Relaxed surfaces of InSb2Te (P4/mmm)

Miller indices refer to the conventional cell with roughly a = 4.5 Å, c = 6.1 Å. A slab's termination, or an adsorbate's site, needn't be the most stable one. Unless it was free, the lattice is the bulk crystal's, which may come from another functional.

A (001) slab (3 In, 6 Sb and 3 Te atoms), relaxed in r2SCAN+rVV10 with the first 4 atoms held:
12
Lattice="4.3766 0 0 0 4.3766 0 0 0 29.5812" pbc="T T F"
In 0 0 13.266
Te 2.188 2.188 13.266
Sb 0 0 16.315
Sb 2.188 2.188 16.315
Te 2.188 2.188 7.035
In 0 0 7.337
Sb 2.188 2.188 10.2
Sb 0 0 10.284
Te 2.188 2.188 19.322
In 0 0 19.381
Sb 0 0 22.337
Sb 2.188 2.188 22.313

A (110) slab (5 In, 10 Sb and 5 Te atoms), relaxed in r2SCAN+rVV10 with the first 4 atoms held:
20
Lattice="6.0965 0 0 0 6.1895 0 0 0 26.719" pbc="T T F"
Te 0 0 13.359
Sb 3.048 0 13.359
In 0 3.095 13.359
Sb 3.048 3.095 13.359
Te 0 0 7.1
Sb 3.048 3.095 7.211
Sb 3.048 0 7.304
In 0 3.095 7.262
In 0 0 10.181
Sb 3.048 0 10.214
Sb 3.048 3.095 10.186
Te 0 3.095 10.278
Te 0 3.095 16.44
In 0 0 16.538
Sb 3.048 0 16.505
Sb 3.048 3.095 16.533
Sb 3.048 0 19.415
In 0 3.095 19.457
Sb 3.048 3.095 19.508
Te 0 0 19.619

A (310) slab (8 In, 16 Sb and 8 Te atoms), relaxed in r2SCAN+rVV10 with the first 12 atoms held:
32
Lattice="6.0965 0 0 0 13.8401 0 0 0 25.4121" pbc="T T F"
In 0 1.384 11.322
Sb 3.048 1.384 11.322
Te 0 8.304 11.322
Sb 3.048 8.304 11.322
Te 0 4.152 12.706
Sb 3.048 4.152 12.706
In 0 11.072 12.706
Sb 3.048 11.072 12.706
Te 0 0 14.09
Sb 3.048 0 14.09
In 0 6.92 14.09
Sb 3.048 6.92 14.09
Sb 3.048 13.705 7.088
In 0 0.045 7.288
Te 0 2.743 8.479
Sb 3.048 2.36 8.569
Sb 3.048 9.446 8.584
In 0 9.662 8.639
Sb 3.048 12.184 9.551
Te 0 12.406 9.908
In 0 5.393 10.008
Sb 3.048 5.603 10.133
Sb 3.048 9.69 15.22
Te 0 9.695 15.503
Sb 3.048 2.854 15.623
In 0 2.845 15.711
Sb 3.048 5.566 16.646
Te 0 5.611 16.78
In 0 12.555 16.752
Sb 3.048 12.617 16.795
Sb 3.048 1.352 18.081
Te 0 1.307 18.242

A (210) slab (14 In, 28 Sb and 14 Te atoms), relaxed in r2SCAN+rVV10 with the first 20 atoms held:
56
Lattice="9.7864 0 0 0 12.193 0 0 0 28.041" pbc="T T F"
In 5.872 0 12.063
Sb 5.872 3.048 12.063
In 5.872 6.096 12.063
Sb 5.872 9.145 12.063
Te 8.808 0 13.042
Sb 8.808 3.048 13.042
Te 8.808 6.096 13.042
Sb 8.808 9.145 13.042
In 1.957 0 14.02
Sb 1.957 3.048 14.02
In 1.957 6.096 14.02
Sb 1.957 9.145 14.02
Te 4.893 0 14.999
Sb 4.893 3.048 14.999
Te 4.893 6.096 14.999
Sb 4.893 9.145 14.999
In 7.829 0 15.978
Sb 7.829 3.048 15.978
In 7.829 6.096 15.978
Sb 7.829 9.145 15.978
Te 0.873 12.061 7.114
Sb 1.038 9.28 7.35
Sb 3.854 2.956 8.231
In 3.834 6.167 8.152
Sb 3.796 9.262 8.176
In 3.644 0.019 8.254
Te 6.747 6.103 9.083
Te 6.766 0.01 9.151
Sb 6.54 3.04 9.178
Sb 6.864 9.15 9.334
In 9.634 0.07 9.902
In 9.661 6.142 10.118
Sb 9.748 9.241 10.074
Sb 9.782 3.04 10.29
Sb 2.83 3.041 10.994
Te 2.929 6.099 11.098
Sb 2.969 9.146 11.104
Te 2.888 12.18 11.151
Te 0.986 0.003 16.943
Sb 0.946 3.049 16.937
Te 1.026 6.083 16.89
Sb 1.085 9.137 17.046
Sb 3.919 9.137 17.751
In 4.04 0.046 17.923
Sb 3.953 3.145 17.967
In 4.067 6.166 18.139
Sb 6.837 3.053 18.707
Te 6.935 6.107 18.89
Sb 7.161 9.137 18.863
Te 6.954 0.007 18.958
In 0.271 6.116 19.787
Sb 0.06 9.052 19.81
In 0.08 0.07 19.889
Sb 0.119 3.165 19.865
Sb 2.876 3.184 20.691
Te 3.042 5.965 20.927
